Relaxed structures from a DFT study of these cases:
- a Ga vacancy with added H near the interface of amorphous HfO2 on amorphous InGa3Zn2O8
- a Ga vacancy near the interface of amorphous HfO2 on amorphous InGa3Zn2O8

They can include metastable forms and reference structures, such as a clean host or a free molecule. Learned potentials proposed many of the starting structures, and made any amorphous part.

A periodic cell (Ga29Hf40In10O160Zn20, charge -1), relaxed in r2SCAN:
259
Lattice="11 0 0 0 11 0 0 0 25.96" pbc="T T T"
Ga 0.834 4.874 0.164
O 0.607 1.349 0.396
Ga 1.796 9.355 0.556
O 4.489 5.763 0.707
O 4.264 10.998 0.675
O 0.555 8.017 0.785
O 3.446 8.475 0.921
Zn 4.723 1.9 0.993
O 10.218 5.838 0.953
In 9.693 2.48 1.107
O 7.641 10.013 1.313
Zn 7.239 0.891 1.704
O 1.789 5.531 1.651
O 7.149 5.875 1.665
Zn 7.039 8 1.787
In 9.737 9.866 1.824
O 0.989 10.352 1.931
Zn 5.698 4.572 2.008
Ga 1.356 1.293 2.143
O 6.199 2.626 2.119
Ga 4.482 9.8 2.13
O 3.109 2.035 2.185
Ga 0.467 6.784 2.263
O 8.998 7.836 2.29
O 0.513 3.045 2.405
In 3.452 6.802 2.429
O 9.313 0.894 2.481
Ga 8.832 5.614 2.514
O 8.84 3.729 2.617
Zn 2.532 3.86 2.605
O 5.246 8.107 2.87
O 5.718 0.096 3.012
O 4.2 4.869 3.248
O 1.667 7.855 3.164
O 3.287 10.19 3.487
O 10.503 5.851 3.563
Zn 3.999 1.044 3.748
Zn 7.446 2.871 3.674
Ga 1.444 9.668 3.736
Ga 0.08 4.113 3.889
O 1.131 0.787 4.045
O 10.267 9.678 3.986
O 8.037 6.106 4.226
In 9.022 7.972 4.442
In 10.042 0.856 4.519
O 1.823 4.385 4.474
Ga 6.706 10.691 4.492
O 3.574 6.921 4.744
O 7.085 8.927 4.699
Ga 5.471 7.856 4.754
O 7.959 1.073 4.905
Ga 3.476 5.038 4.979
O 10.191 3.103 5.138
O 6.432 3.622 5.097
O 3.635 2.011 5.314
Ga 7.211 5.178 5.557
O 1.561 9.255 5.585
O 5.953 6.476 5.873
O 5.831 0.283 5.989
In 1.844 1.28 6.032
Ga 2.74 7.966 6.03
Zn 4.944 2.979 6.348
O 4.525 8.67 6.336
O 9.696 7.892 6.401
O 10.824 0.489 6.496
O 3.767 4.598 6.72
Zn 10.963 9.346 6.681
Ga 7.456 1.181 6.77
Ga 10.371 3.393 6.939
Ga 4.655 10.386 7.05
O 8.21 5.08 7.139
O 1.177 2.926 7.281
O 2.952 10.996 7.371
O 2.155 7.083 7.519
Zn 5.37 7.104 7.549
O 9.083 2.282 7.638
O 6.326 2.379 7.609
Zn 2.013 5.04 7.579
Ga 8.835 6.792 7.569
O 8.305 10.746 7.642
O 10.964 4.976 7.913
O 7.323 7.703 8.206
Ga 9.957 0.437 8.328
O 0.242 9.963 8.524
O 10.234 6.039 8.63
O 5.656 10.354 8.572
In 7.797 3.539 8.832
Ga 7.329 9.537 8.828
Ga 2.036 10.267 8.847
Zn 1.802 2.551 9.029
O 3.874 2.817 9.146
Zn 5.479 1.429 9.204
O 4.546 6.594 9.151
Ga 2.608 7.223 9.376
Ga 4.306 4.623 9.544
O 2.434 5.303 9.608
O 3.211 9.024 9.56
O 6.204 4.658 9.697
O 1.931 0.725 9.919
O 9.982 1.206 10.077
O 7.122 1.935 10.149
In 6.686 6.637 10.229
O 8.577 10.029 10.151
Ga 10.405 6.501 10.549
O 1.027 7.513 10.517
O 6.37 8.751 10.472
O 8.831 4.109 10.579
O 8.742 7.259 10.609
Ga 4.714 9.681 10.644
O 4.737 0.505 10.737
O 1.405 3.04 10.838
Ga 8.257 0.745 10.999
Zn 0.436 0.327 11.085
In 3.317 1.896 11.189
O 3.851 4.133 11.453
Ga 1.978 4.751 11.482
O 0.096 5.175 11.624
Ga 8.008 8.943 11.592
Zn 7.358 3.376 11.664
In 10.264 3.084 11.805
O 5.543 6.575 11.948
O 0.383 9.712 12.086
Ga 1.157 8.063 12.411
O 4.329 9.124 12.351
O 7.436 10.652 12.388
O 8.459 1.922 12.515
Ga 4.961 5.038 12.582
O 0.167 1.393 12.815
O 2.23 6.397 12.754
O 3.025 1.01 13.039
O 6.3 3.917 13.097
O 7.725 8.047 13.143
Zn 5.796 8.102 13.177
O 1.642 3.856 13.295
O 10.623 7.307 13.251
Zn 10.547 10.514 13.545
Zn 3.449 10.179 13.608
O 9.912 4.062 13.798
Hf 0.325 5.483 13.803
Hf 7.471 0.774 14.11
Hf 1.686 2.064 14.05
O 2.092 8.573 14.141
O 4.327 5.207 14.339
Zn 9.022 7.499 14.444
Hf 3.231 6.931 14.68
O 9.028 10.688 14.742
O 5.797 1.955 14.807
O 5.004 7.91 14.947
Hf 5.681 3.933 15.115
O 0.598 10.782 15.176
O 1.706 5.677 15.328
O 6.183 10.549 15.314
O 8.577 2.151 15.362
O 3.186 2.489 15.529
O 10.11 5.959 15.538
O 3.368 10.514 15.522
O 7.292 5.015 15.6
O 0.561 2.186 15.739
Hf 9.137 4.117 15.741
Hf 4.648 0.909 16.145
Hf 10.036 0.876 16.119
O 8.04 7.951 16.062
Hf 1.637 9.415 16.152
Hf 6.217 8.815 16.428
O 2.781 7.621 16.62
O 0.046 8.086 16.712
O 10.976 4.104 17.016
Hf 0.707 6.167 17.029
Hf 1.9 2.972 17.147
O 5.423 3.944 17.115
O 10.102 10.38 17.518
O 5.994 1.177 17.647
O 5.533 7.145 17.565
O 8.481 4.254 17.694
Hf 9.178 8.48 17.714
Hf 6.862 5.559 17.829
O 3.534 1.827 17.904
O 9.571 1.822 17.907
O 7.508 9.627 17.944
O 4.974 9.691 17.933
O 2.22 10.055 17.914
O 2.202 4.821 17.997
Hf 3.723 8.06 18.435
O 1.091 1.772 18.558
O 8.272 6.825 18.643
Hf 5.296 2.796 18.84
Hf 10.087 3.637 18.87
O 10.787 5.762 18.886
O 1.698 7.516 19.01
Hf 6.423 10.893 19.219
Hf 10.08 0.397 19.271
Hf 2.686 0.48 19.321
O 6.142 4.71 19.487
O 10.158 8.431 19.541
O 3.868 6.408 19.656
O 6.939 2.068 19.825
Hf 1.801 5.619 19.902
O 4.639 0.92 20.017
O 3.287 9.398 20.117
O 8.365 10.794 20.126
O 8.884 4.516 20.246
O 0.796 10.767 20.171
O 0.752 3.902 20.318
O 4.174 3.436 20.435
Hf 9.478 6.502 20.413
O 9.882 2.073 20.468
Hf 0.99 8.761 20.506
O 6.143 9.743 20.957
O 2.359 1.593 21.149
Hf 4.739 5.313 21.191
Hf 7.613 3.282 21.266
O 0.41 6.789 21.264
O 8.066 7.692 21.302
Hf 0.565 2.311 21.534
O 2.66 5.607 21.744
Hf 8.108 9.633 21.812
Hf 4.374 9.053 21.875
O 10.261 9.499 21.931
Hf 4.204 2.004 22.002
O 6.633 4.906 22.012
O 5.29 7.185 22.006
O 2.271 8.45 22.173
O 9.137 5.715 22.448
O 6.215 2.154 22.507
O 4.221 10.971 22.54
O 8.686 2.826 22.934
O 4.221 3.971 22.904
Hf 7.239 6.687 22.922
O 0.465 3.492 23.137
Hf 1.612 6.77 23.067
O 0.418 0.946 23.242
O 7.186 8.717 23.485
O 8.659 10.769 23.503
Hf 10.649 10.164 23.742
Hf 9.637 4.392 23.86
O 3.148 1.722 24.04
O 0.285 8.208 23.956
O 4.261 8.936 24.025
Hf 7.086 2.223 24.4
O 5.773 5.975 24.446
O 3.084 6.371 24.4
O 0.287 5.805 24.511
Hf 3.903 10.872 24.57
O 6.053 0.328 24.697
Hf 1.246 2.187 24.678
O 8.463 6.585 24.703
Hf 4.115 4.495 24.781
O 1.901 10.297 24.96
O 8.012 3.946 25.056
Hf 7.474 9.972 25.144
Hf 4.628 7.465 25.347
O 5.4 3.023 25.412
Hf 10.161 7.377 25.4
O 10.647 3.508 25.53
O 2.308 3.834 25.484
O 9.585 9.43 25.53
Zn 7.184 5.513 25.771
O 8.198 1.315 25.884
O 6.289 8.386 25.95

A periodic cell (Ga29Hf40In10O160Zn20, charge -1), relaxed in r2SCAN:
259
Lattice="11 0 0 0 11 0 0 0 25.96" pbc="T T T"
O 6.306 8.383 0.001
Ga 0.875 4.828 0.217
O 0.627 1.317 0.345
Ga 1.833 9.325 0.538
O 4.29 10.985 0.649
O 4.514 5.73 0.732
O 0.615 7.972 0.768
O 10.278 5.804 0.945
O 3.478 8.452 0.918
Zn 4.774 1.885 0.979
In 9.701 2.479 1.077
O 7.683 9.966 1.325
Zn 7.278 0.868 1.715
O 1.849 5.516 1.69
O 7.181 5.886 1.682
Zn 7.093 7.973 1.782
In 9.789 9.844 1.781
O 1.03 10.348 1.881
Ga 1.389 1.317 2.088
O 3.155 2.039 2.147
O 6.208 2.63 2.143
Zn 5.726 4.586 2.073
Ga 4.518 9.782 2.091
O 0.571 3.071 2.325
Ga 0.504 6.774 2.271
O 9.077 7.794 2.272
O 9.327 0.878 2.417
O 8.83 3.733 2.537
Ga 8.89 5.611 2.513
In 3.47 6.792 2.484
Zn 2.672 3.858 2.658
O 5.248 8.093 2.869
O 5.757 0.083 2.978
O 1.684 7.872 3.167
O 4.274 4.937 3.372
O 3.334 10.17 3.447
O 10.57 5.793 3.547
Zn 4.014 1.024 3.692
Zn 7.526 2.869 3.662
Ga 1.481 9.693 3.696
Ga 0.204 4.088 3.885
O 10.305 9.672 3.91
O 1.185 0.769 3.973
O 8.108 6.14 4.217
In 10.079 0.806 4.435
In 9.061 8.011 4.436
O 1.951 4.244 4.495
Ga 6.742 10.719 4.469
Ga 5.475 7.935 4.728
O 7.12 8.955 4.667
O 8.002 1.081 4.869
O 10.258 2.916 4.933
O 3.454 6.927 4.86
O 6.561 3.617 5.122
Ga 3.467 5.081 5.144
O 3.681 1.912 5.305
Ga 7.171 5.276 5.5
O 1.617 9.43 5.576
O 5.884 6.522 5.794
O 5.92 0.318 5.992
In 1.863 1.15 5.989
Ga 2.723 8.083 6.078
Zn 5.037 2.907 6.199
O 4.535 8.783 6.27
O 10.758 0.418 6.428
O 9.829 7.922 6.357
O 10.922 5.101 6.616
Ga 7.556 1.203 6.744
Ga 10.517 3.313 6.701
O 4.046 4.551 6.814
Zn 0.024 9.392 6.758
O 8.16 5.211 7.068
Ga 4.72 10.46 7.052
Ga 9.592 6.354 7.238
O 1.099 2.597 7.327
O 3.037 0.078 7.424
Zn 5.571 7.383 7.483
O 6.369 2.352 7.623
O 9.121 2.417 7.584
O 1.962 7.46 7.628
O 8.365 10.858 7.734
Zn 1.09 5.654 8.04
O 7.27 7.879 8.248
Ga 10.04 0.596 8.306
In 7.701 3.771 8.536
O 0.327 10.149 8.58
O 5.681 10.491 8.601
Ga 4.249 4.82 8.745
O 10.313 6.115 8.889
O 4.458 6.779 8.937
Ga 7.363 9.625 8.858
Ga 2.121 10.416 8.903
Zn 1.899 2.628 8.995
Zn 5.391 1.569 9.093
O 3.889 2.964 9.12
O 6.12 4.879 9.258
Ga 2.685 7.426 9.402
O 2.39 5.449 9.494
O 3.28 9.203 9.66
O 2.067 0.821 10.059
O 10.081 1.286 10.123
In 6.643 6.774 10.072
O 8.539 10.16 10.25
O 7.469 2.389 10.297
O 8.38 3.589 10.623
Ga 10.339 6.775 10.582
O 1.085 7.627 10.599
O 6.323 8.861 10.555
O 4.947 0.771 10.745
O 1.367 3.204 10.747
Ga 4.784 9.921 10.681
O 8.624 7.362 10.87
Zn 0.519 0.243 11.071
Ga 8.354 0.861 11.08
In 3.433 2.123 11.207
Ga 1.91 4.936 11.357
O 3.649 4.184 11.633
O 10.923 5.244 11.569
Ga 7.912 9.044 11.657
In 10.527 2.962 11.807
O 5.704 6.478 11.912
O 0.125 9.679 12.051
O 4.322 9.269 12.345
O 7.267 10.878 12.365
Ga 4.998 4.968 12.527
Ga 1.093 8.143 12.466
O 8.724 1.895 12.62
Zn 7.875 3.712 12.629
O 2.072 6.374 12.753
O 0.354 1.268 12.874
O 3.197 1.195 13.034
Zn 5.686 8.067 13.102
O 6.121 3.699 13.238
O 1.194 3.765 13.324
O 10.562 7.381 13.334
O 7.597 8.33 13.298
Zn 10.423 10.574 13.535
O 9.412 4.329 13.646
Zn 3.433 10.299 13.595
Hf 0.126 5.492 13.765
Hf 7.366 0.798 14.143
Hf 1.809 2.081 14.122
O 2.086 8.623 14.089
O 4.28 5.273 14.255
Zn 8.987 7.681 14.429
Hf 3.121 6.888 14.624
O 8.878 10.709 14.763
O 4.912 7.884 14.9
O 5.697 1.835 15.041
Hf 5.229 3.775 15.246
O 1.578 5.687 15.246
O 0.301 10.517 15.247
O 6.165 10.424 15.271
O 8.579 2.187 15.353
O 3.054 10.813 15.421
O 3.17 2.967 15.508
O 10.029 5.87 15.574
O 7.006 4.91 15.69
O 0.711 1.921 15.817
Hf 8.869 4.169 15.753
Hf 9.973 0.845 16.134
O 8.054 7.876 16.099
Hf 1.569 9.369 16.145
Hf 4.737 0.511 16.325
Hf 6.19 8.655 16.34
O 2.695 7.572 16.585
O 10.974 8.037 16.776
O 10.96 3.99 16.982
Hf 0.623 6.102 16.986
Hf 1.893 2.951 17.186
O 5.269 3.951 17.253
O 4.765 9.698 17.486
O 5.482 7.131 17.586
O 9.931 10.365 17.573
O 6.063 1.114 17.745
O 8.427 4.256 17.716
O 3.525 1.718 17.85
Hf 9.097 8.449 17.787
O 9.567 1.813 17.921
Hf 6.764 5.503 17.867
O 2.157 10.014 17.91
O 2.154 4.823 17.972
O 7.345 9.522 18.027
Hf 3.661 8.041 18.395
O 1.079 1.713 18.64
O 8.198 6.775 18.688
Hf 5.284 2.724 18.889
Hf 10.086 3.614 18.857
O 10.757 5.731 18.866
O 1.697 7.522 19.055
Hf 2.701 0.424 19.335
Hf 10.172 0.416 19.273
Hf 6.569 10.942 19.352
O 6.153 4.63 19.56
O 3.858 6.359 19.629
O 10.117 8.368 19.582
O 6.983 2.034 19.875
Hf 1.799 5.612 19.888
O 4.672 0.889 20.02
O 3.474 9.383 20.031
O 8.883 4.472 20.241
O 0.841 10.693 20.196
O 8.465 10.775 20.172
O 0.762 3.885 20.285
Hf 9.453 6.443 20.42
O 9.901 2.059 20.49
O 4.151 3.393 20.451
Hf 0.916 8.702 20.548
O 6.221 9.755 21.024
O 2.377 1.549 21.148
Hf 4.733 5.283 21.195
Hf 7.622 3.283 21.302
O 0.396 6.725 21.284
O 8.082 7.657 21.333
Hf 0.594 2.314 21.523
O 2.665 5.567 21.732
Hf 4.413 9.018 21.858
Hf 8.179 9.591 21.862
Hf 4.204 1.98 22.032
O 5.316 7.156 21.997
O 10.315 9.443 21.969
O 6.621 4.879 22.055
O 2.314 8.401 22.108
O 9.125 5.655 22.436
O 6.216 2.128 22.514
O 4.221 10.933 22.525
O 4.224 3.954 22.917
Hf 7.26 6.648 22.945
O 8.683 2.817 22.968
O 0.475 3.488 23.123
Hf 1.648 6.73 23.072
O 0.45 0.932 23.227
O 7.267 8.673 23.529
O 8.724 10.743 23.523
Hf 10.724 10.143 23.777
Hf 9.646 4.388 23.897
O 3.174 1.692 24.03
O 0.344 8.174 23.96
O 4.295 8.894 24.017
Hf 7.103 2.186 24.401
O 3.126 6.347 24.395
O 0.334 5.769 24.517
O 5.813 5.952 24.475
Hf 3.927 10.831 24.552
O 6.072 0.285 24.663
Hf 1.269 2.187 24.654
O 8.529 6.476 24.706
Hf 4.147 4.476 24.8
O 1.917 10.248 24.925
O 8.057 3.876 25.13
Hf 7.514 9.968 25.164
O 5.43 2.992 25.397
Hf 10.213 7.334 25.4
Hf 4.657 7.44 25.369
O 10.687 3.484 25.518
O 2.342 3.813 25.491
O 9.639 9.394 25.532
Zn 7.212 5.452 25.804
O 8.196 1.235 25.87

A periodic cell (Ga29Hf40In10O160Zn20, charge -1), relaxed in r2SCAN:
259
Lattice="11 0 0 0 11 0 0 0 25.96" pbc="T T T"
O 6.277 8.386 0
Ga 0.837 4.84 0.195
O 0.616 1.337 0.382
Ga 1.802 9.348 0.553
O 4.5 5.748 0.713
O 4.292 10.986 0.66
O 0.521 8.044 0.805
O 10.255 5.828 0.946
O 3.443 8.459 0.909
Zn 4.768 1.889 0.992
In 9.719 2.436 1.098
O 7.675 9.972 1.311
Zn 7.271 0.857 1.726
O 1.826 5.512 1.661
O 7.167 5.858 1.717
Zn 7.07 7.972 1.787
In 9.768 9.818 1.828
O 1.022 10.36 1.923
Ga 1.392 1.295 2.133
O 6.224 2.6 2.145
Ga 4.504 9.777 2.101
O 3.15 2.03 2.169
Zn 5.751 4.552 2.166
Ga 0.501 6.768 2.262
O 9.019 7.787 2.321
O 0.583 3.043 2.377
O 9.327 0.858 2.473
O 8.87 3.712 2.547
Ga 8.881 5.594 2.547
In 3.468 6.769 2.456
Zn 2.631 3.848 2.685
O 5.238 8.081 2.85
O 5.764 0.057 3.011
O 1.702 7.849 3.15
O 4.238 4.914 3.359
O 10.585 5.789 3.547
O 3.323 10.172 3.459
Zn 4.05 1.015 3.704
Zn 7.58 2.829 3.67
Ga 1.484 9.656 3.724
Ga 0.179 4.071 3.901
O 1.163 0.752 4.041
O 10.308 9.64 3.967
O 8.173 6.041 4.295
In 10.083 0.79 4.528
O 1.918 4.302 4.535
In 9.053 7.946 4.49
Ga 6.754 10.688 4.507
Ga 5.475 7.878 4.708
O 7.112 8.916 4.673
O 8.017 1.046 4.929
O 3.511 6.924 4.863
O 10.255 2.959 5.03
O 6.547 3.636 5.022
Ga 3.478 5.071 5.161
O 3.679 1.956 5.274
Ga 7.266 5.18 5.622
O 1.632 9.34 5.589
O 5.962 6.465 5.745
O 5.908 0.292 6.016
In 1.91 1.15 6.008
Ga 2.794 8.056 6.123
Zn 5.073 2.908 6.154
O 4.611 8.727 6.303
O 9.723 7.894 6.431
O 10.834 0.31 6.552
Zn 0.015 9.293 6.71
Ga 7.509 1.188 6.82
Ga 10.502 3.391 6.809
O 4.097 4.555 6.821
Ga 4.781 10.395 7.116
O 10.695 5.142 7.198
O 1.11 2.601 7.28
O 8.052 5.122 7.313
O 3.076 0.01 7.412
Zn 5.719 7.296 7.413
O 6.354 2.435 7.535
O 9.153 2.319 7.585
Ga 9.269 6.529 7.622
O 2.121 7.479 7.718
O 8.383 10.723 7.658
Ga 9.945 0.633 8.247
O 7.435 7.608 8.318
Zn 0.935 5.932 8.391
O 0.456 9.818 8.649
O 5.808 10.325 8.615
Ga 4.321 4.725 8.743
Ga 7.521 9.443 8.768
Zn 1.991 2.598 8.893
In 7.775 3.548 8.89
O 4.648 6.716 8.883
Ga 2.243 10.316 8.916
O 3.915 2.918 9.133
O 10.348 6.938 9.065
Zn 5.516 1.613 9.171
Ga 2.956 7.426 9.437
O 6.102 4.691 9.564
O 2.519 5.51 9.564
O 3.539 9.209 9.625
O 7.378 1.589 9.695
Ga 10.793 8.528 9.892
O 2.004 0.755 9.98
O 9.055 9.284 9.953
O 10.021 1.053 10.081
In 6.458 6.68 10.173
O 6.548 8.888 10.518
O 1.448 7.865 10.606
Ga 4.975 9.964 10.621
O 1.472 3.165 10.655
O 8.865 3.853 10.673
O 4.888 0.779 10.773
Zn 0.539 0.306 11.136
Ga 8.35 1.097 11.097
In 3.334 2.023 11.239
Ga 2.021 4.929 11.333
Ga 8.14 8.96 11.524
In 10.611 3.198 11.597
O 0.218 5.24 11.688
O 8.14 6.97 11.714
O 3.635 4.038 11.772
O 5.1 6.684 11.784
O 0.035 9.549 11.875
O 8.185 10.607 12.303
Zn 8.011 4.006 12.393
O 4.761 9.55 12.414
Ga 4.856 5.077 12.537
Ga 1.117 8.045 12.485
O 7.808 2.018 12.613
O 10.847 1.355 12.706
O 2.207 6.375 12.835
O 2.725 0.871 12.879
O 7.68 7.707 12.99
Zn 5.644 8.017 13.094
O 6.376 4.357 13.205
O 1.234 3.573 13.448
Zn 10.12 10.504 13.35
O 10.652 7.356 13.452
Zn 3.474 10.198 13.584
O 9.518 4.243 13.723
Hf 0.25 5.395 13.74
O 2.126 8.657 14.03
Hf 1.445 1.769 14.118
Hf 7.308 0.899 14.198
O 4.245 5.235 14.378
Zn 9.105 7.437 14.59
Hf 3.139 6.914 14.683
O 5.62 2.078 14.803
O 8.796 10.697 14.833
O 4.957 7.912 14.892
O 0.426 10.799 14.969
Hf 5.659 4.066 15.133
O 1.617 5.674 15.324
O 5.98 10.607 15.278
O 8.383 2.177 15.399
O 2.93 2.365 15.512
O 3.206 10.583 15.485
O 10.044 5.914 15.607
O 7.264 5.111 15.719
O 0.314 2.159 15.797
Hf 9.075 4.12 15.828
O 7.967 8.044 15.979
Hf 9.858 0.837 16.137
Hf 4.492 0.968 16.146
Hf 1.51 9.48 16.093
Hf 6.116 8.864 16.395
O 2.672 7.706 16.577
O 10.942 8.098 16.658
Hf 0.64 6.188 17.028
Hf 1.758 2.971 17.134
O 5.331 3.998 17.124
O 10.899 4.107 17.053
O 5.462 7.181 17.533
O 10.096 10.374 17.515
O 5.888 1.206 17.621
O 8.398 4.24 17.749
Hf 9.1 8.502 17.705
O 2.076 10.142 17.846
O 9.443 1.807 17.924
O 3.434 1.88 17.91
Hf 6.791 5.588 17.855
O 4.873 9.714 17.889
O 7.434 9.671 17.895
O 2.133 4.821 17.983
Hf 3.645 8.069 18.411
O 0.975 1.795 18.581
O 8.217 6.852 18.61
Hf 5.218 2.821 18.835
Hf 10.022 3.627 18.908
O 10.723 5.761 18.892
O 1.627 7.516 18.967
Hf 6.359 10.933 19.211
Hf 10.029 0.402 19.276
Hf 2.613 0.493 19.317
O 6.072 4.724 19.505
O 10.102 8.443 19.515
O 3.811 6.436 19.652
O 6.869 2.071 19.808
Hf 1.747 5.617 19.891
O 4.575 0.919 19.991
O 3.204 9.412 20.067
O 8.308 10.792 20.111
O 0.743 10.775 20.184
O 0.691 3.907 20.328
O 8.827 4.528 20.27
O 4.121 3.439 20.448
Hf 9.44 6.506 20.423
O 9.818 2.071 20.482
Hf 0.94 8.759 20.495
O 6.09 9.739 20.927
O 2.315 1.601 21.139
Hf 4.698 5.321 21.201
O 0.374 6.796 21.25
Hf 7.556 3.269 21.274
O 8.006 7.678 21.282
Hf 0.517 2.302 21.538
O 2.615 5.592 21.73
Hf 8.059 9.618 21.8
Hf 4.322 9.043 21.858
O 10.217 9.467 21.915
Hf 4.158 2.009 22.015
O 6.599 4.901 22.018
O 5.254 7.183 22.008
O 2.247 8.436 22.143
O 6.178 2.143 22.498
O 9.12 5.735 22.459
O 4.18 10.959 22.516
O 8.652 2.836 22.93
O 4.199 3.981 22.914
Hf 7.219 6.672 22.942
O 0.435 3.482 23.132
Hf 1.598 6.754 23.072
O 0.393 0.93 23.235
O 7.188 8.696 23.489
O 8.635 10.761 23.478
Hf 10.619 10.145 23.725
Hf 9.611 4.397 23.878
O 0.283 8.196 23.947
O 3.136 1.71 24.017
O 4.261 8.924 24.006
Hf 7.077 2.2 24.397
O 3.079 6.369 24.39
O 0.287 5.787 24.511
O 5.777 5.968 24.458
Hf 3.901 10.858 24.559
O 6.046 0.307 24.665
Hf 1.236 2.179 24.665
O 8.46 6.543 24.728
Hf 4.117 4.488 24.807
O 1.911 10.284 24.952
O 7.994 3.926 25.068
Hf 7.473 9.965 25.151
O 5.395 2.997 25.395
Hf 10.165 7.354 25.398
Hf 4.619 7.457 25.355
O 10.639 3.492 25.521
O 2.301 3.821 25.47
O 9.576 9.411 25.498
Zn 7.163 5.48 25.82
O 8.186 1.272 25.87
